Relaxed structures: P4/nmm LaOF(100) on P3121 BaZnO2(01-12)

3 cells of LaOF(100) on 1 of BaZnO2(01-12), with [001] along [2-1-10]; the film is strained by +1.1% and −0.1% in the plane and −0.2% along its normal. The learned potential PET-MAD placed the film on the substrate, for up to three pairs of terminations. DFT then relaxed up to 6 Å on each side of the interface, with the rest of the substrate held and the rest of the film rigid, and the same atoms of each slab alone.

The interface (21 Ba, 27 F, 27 La, 69 O and 21 Zn atoms), relaxed in r2SCAN+rVV10:
165
Lattice="5.8628 0 0 0 12.1664 0 0 0 50.4" pbc="T T F"
O 5.494 4.646 7.092
O 2.184 8.601 7.413
Ba 0.951 2.705 7.879
Ba 0.938 6.504 7.99
O 4.271 2.102 8.181
Zn 3.776 8.876 8.172
Ba 0.9 10.531 8.221
Zn 4.161 4.153 8.258
Zn 3.622 0.426 8.405
O 4.136 10.837 8.375
O 2.493 4.559 9.078
O 5.131 8.227 9.259
O 1.939 0.644 9.462
O 5.36 4.191 10.098
Zn 1.229 4.691 10.654
O 1.283 10.137 10.793
Ba 3.809 2.365 10.898
Ba 3.975 6.27 10.886
Zn 0.51 8.388 10.862
O 1.332 6.688 10.998
Ba 3.903 10.457 11.019
Zn 1.193 12.135 11.092
O 5.353 0.359 11.86
O 2.119 3.97 12.197
O 5.044 8.648 12.395
O 2.423 0.03 12.729
Zn 4.147 0.458 13.451
O 4.259 5.894 13.545
Ba 1.014 6.25 13.644
Ba 1.014 2.089 13.713
Zn 3.432 4.169 13.678
Ba 0.904 10.252 13.678
O 4.259 2.444 13.812
Zn 4.147 7.881 13.906
O 2.423 8.308 14.628
O 5.044 11.857 14.962
O 2.112 4.41 15.191
O 5.354 7.959 15.525
Zn 1.215 8.387 16.248
O 1.328 1.656 16.341
Ba 3.945 2.012 16.44
Ba 3.836 6.015 16.475
Ba 3.945 10.017 16.51
Zn 0.501 12.098 16.475
O 1.328 10.373 16.609
Zn 1.215 3.643 16.702
O 5.354 4.071 17.424
O 2.112 7.619 17.759
O 5.044 0.172 17.988
O 2.423 3.721 18.322
Zn 4.147 4.149 19.044
O 4.259 9.585 19.138
Ba 1.014 9.941 19.237
Ba 0.904 1.777 19.271
Ba 1.014 5.78 19.306
Zn 3.432 7.86 19.271
O 4.259 6.135 19.405
Zn 4.147 11.572 19.499
O 2.423 11.999 20.221
O 5.044 3.382 20.555
O 2.054 8.071 20.712
O 5.341 11.657 21.143
Zn 1.211 12.098 21.844
Zn 0.59 3.632 21.986
O 1.319 5.393 21.991
Ba 3.696 9.694 22.041
Ba 3.973 1.576 22.129
Ba 3.951 5.672 22.086
O 1.391 1.904 22.153
Zn 1.093 7.41 22.225
O 5.239 7.837 22.98
O 1.979 11.363 23.461
O 5.29 3.613 23.569
O 2.186 7.748 23.788
Zn 3.96 7.731 24.542
Zn 3.5 11.573 24.725
O 4.074 1.171 24.796
Ba 0.913 1.631 24.8
Ba 0.956 5.549 24.86
O 4.063 9.754 24.929
Zn 4.061 3.753 24.956
O 4.066 5.837 24.979
Ba 0.861 9.509 24.973
O 2.41 3.518 25.831
F 2.14 11.616 26.553
O 5.256 3.629 26.816
F 2.145 7.724 26.997
O 5.089 7.747 27.085
La 3.837 1.693 27.213
O 5.005 11.722 27.216
La 3.803 5.642 27.3
La 3.813 9.703 27.327
F 3.042 3.628 28.646
F 2.231 1.259 29.05
O 5.216 1.671 29.147
La 0.571 3.643 29.114
O 5.216 5.649 29.138
La 0.501 7.718 29.124
F 2.129 9.763 29.143
La 0.451 11.739 29.139
F 2.187 5.926 29.198
O 5.09 9.699 29.237
La 3.842 1.649 31.151
F 2.144 3.626 31.215
O 5.137 3.652 31.159
La 3.848 5.648 31.175
F 2.154 7.749 31.211
O 5.075 7.673 31.178
La 3.808 9.725 31.235
F 2.154 11.738 31.226
O 5.067 11.777 31.167
F 2.167 1.617 33.203
O 5.099 1.615 33.203
La 0.499 3.652 33.202
F 2.167 5.672 33.203
O 5.099 5.67 33.203
La 0.499 7.708 33.202
F 2.167 9.728 33.203
O 5.099 9.726 33.203
La 0.499 11.763 33.202
La 3.837 1.602 35.228
F 2.171 3.642 35.228
O 5.103 3.64 35.228
La 3.837 5.657 35.228
F 2.171 7.697 35.228
O 5.103 7.695 35.228
La 3.837 9.713 35.228
F 2.171 11.753 35.228
O 5.103 11.75 35.228
F 2.167 1.617 37.253
O 5.099 1.615 37.253
La 0.499 3.652 37.252
F 2.167 5.672 37.253
O 5.099 5.67 37.253
La 0.499 7.708 37.252
F 2.167 9.728 37.253
O 5.099 9.726 37.253
La 0.499 11.763 37.252
La 3.83 1.618 39.242
La 3.83 5.674 39.242
La 3.83 9.729 39.242
F 2.161 3.647 39.285
O 5.099 3.646 39.283
F 2.161 7.703 39.285
O 5.099 7.701 39.283
F 2.161 11.758 39.285
O 5.099 11.757 39.283
F 2.144 1.619 41.299
O 5.042 1.619 41.318
F 2.144 5.675 41.299
O 5.042 5.675 41.318
F 2.144 9.73 41.299
O 5.042 9.73 41.318
La 0.456 3.646 41.398
La 0.456 7.701 41.398
La 0.456 11.757 41.398
La 3.769 1.617 43.209
La 3.769 5.673 43.209
La 3.769 9.728 43.209
F 2.131 3.648 43.261
O 4.908 3.649 43.29
F 2.131 7.704 43.261
O 4.908 7.705 43.29
F 2.131 11.759 43.261
O 4.908 11.76 43.29

The strained slab of P4/nmm LaOF(100) alone (27 F, 27 La and 27 O atoms), relaxed in r2SCAN+rVV10:
81
Lattice="5.8628 0 0 0 12.1664 0 0 0 30.24" pbc="T T F"
F 2.14 3.645 7.113
O 4.894 3.645 7.061
F 2.141 7.701 7.114
O 4.894 7.7 7.062
F 2.142 11.756 7.115
O 4.894 11.756 7.062
La 3.75 1.617 7.177
La 3.75 5.673 7.175
La 3.75 9.728 7.177
O 5.036 1.617 9.041
La 0.444 3.645 8.96
O 5.036 5.673 9.041
La 0.444 7.7 8.96
O 5.036 9.728 9.041
La 0.444 11.756 8.96
F 2.126 1.617 9.066
F 2.126 5.673 9.065
F 2.126 9.728 9.066
La 3.797 1.618 11.105
F 2.136 3.645 11.07
O 5.066 3.645 11.068
La 3.797 5.673 11.104
F 2.136 7.701 11.07
O 5.066 7.7 11.068
La 3.797 9.729 11.105
F 2.136 11.756 11.07
O 5.066 11.756 11.068
F 2.146 1.616 13.096
O 5.078 1.614 13.096
La 0.477 3.651 13.094
F 2.146 5.671 13.096
O 5.078 5.669 13.096
La 0.477 7.707 13.094
F 2.146 9.727 13.096
O 5.078 9.725 13.096
La 0.477 11.762 13.094
La 3.816 1.601 15.12
F 2.149 3.641 15.12
O 5.081 3.639 15.121
La 3.816 5.657 15.12
F 2.149 7.696 15.12
O 5.081 7.694 15.121
La 3.816 9.712 15.12
O 5.081 11.75 15.121
F 2.149 11.752 15.12
F 2.146 1.616 17.146
O 5.078 1.614 17.145
La 0.477 3.651 17.144
F 2.146 5.671 17.146
O 5.078 5.669 17.145
La 0.477 7.707 17.144
F 2.146 9.727 17.146
O 5.078 9.725 17.145
La 0.477 11.762 17.144
La 3.809 1.617 19.134
La 3.809 5.673 19.134
La 3.809 9.728 19.134
F 2.139 3.646 19.177
O 5.078 3.645 19.175
F 2.139 7.702 19.177
O 5.078 7.7 19.175
F 2.139 11.757 19.177
O 5.078 11.756 19.175
F 2.122 1.618 21.191
O 5.021 1.618 21.21
F 2.122 5.674 21.191
O 5.021 5.674 21.21
F 2.122 9.729 21.191
O 5.021 9.729 21.21
La 0.435 3.645 21.291
La 0.435 7.7 21.291
La 0.435 11.756 21.291
La 3.747 1.616 23.102
La 3.747 5.672 23.102
La 3.747 9.727 23.102
F 2.11 3.648 23.153
O 4.886 3.648 23.183
F 2.11 7.703 23.153
O 4.886 7.704 23.183
F 2.11 11.758 23.153
O 4.886 11.759 23.183
